Relaxed surfaces of RbTaNb2O8 (Cmcm)

Miller indices refer to the conventional cell with roughly a = 3.8 Å, b = 22.0 Å, c = 8.9 Å. A slab's termination, or an adsorbate's site, needn't be the most stable one. Unless it was free, the lattice is the bulk crystal's, which may come from another functional.

A (010) slab (8 Nb, 32 O, 4 Rb and 4 Ta atoms), relaxed in r2SCAN+rVV10 with the first 32 atoms held:
48
Lattice="3.8115 0 0 0 8.9779 0 0 0 37.0213" pbc="T T F"
O 1.906 0.839 12.118
O 1.906 3.65 12.118
O 1.906 6.733 12.399
Ta 0 6.733 12.912
Ta 1.906 2.244 13.289
O 0 2.244 13.803
O 0 5.328 14.084
O 0 8.139 14.084
O 1.906 0.856 15.039
O 1.906 3.633 15.039
Nb 0 0.521 15.585
Nb 0 3.968 15.585
O 0 2.244 16.518
O 0 5.023 16.972
O 0 8.444 16.972
Rb 1.906 6.733 18.252
Rb 1.906 2.244 18.77
O 0 0.534 20.049
O 0 3.955 20.049
O 0 6.733 20.504
Nb 0 5.01 21.437
Nb 0 8.457 21.437
O 1.906 5.345 21.983
O 1.906 8.122 21.983
O 0 0.839 22.937
O 0 3.65 22.937
O 0 6.733 23.218
Ta 1.906 6.733 23.732
Ta 0 2.244 24.109
O 1.906 2.244 24.623
O 1.906 5.328 24.904
O 1.906 8.139 24.904
Rb 0 2.244 8.353
O 1.906 0.542 9.238
O 1.906 3.947 9.238
O 1.906 6.733 9.711
Nb 1.906 5.033 10.616
Nb 1.906 8.434 10.616
O 0 5.339 11.176
O 0 8.128 11.176
O 0 0.85 25.845
O 0 3.639 25.845
Nb 1.906 0.544 26.406
Nb 1.906 3.945 26.406
O 1.906 2.244 27.31
O 1.906 5.031 27.783
O 1.906 8.436 27.783
Rb 0 6.733 28.668
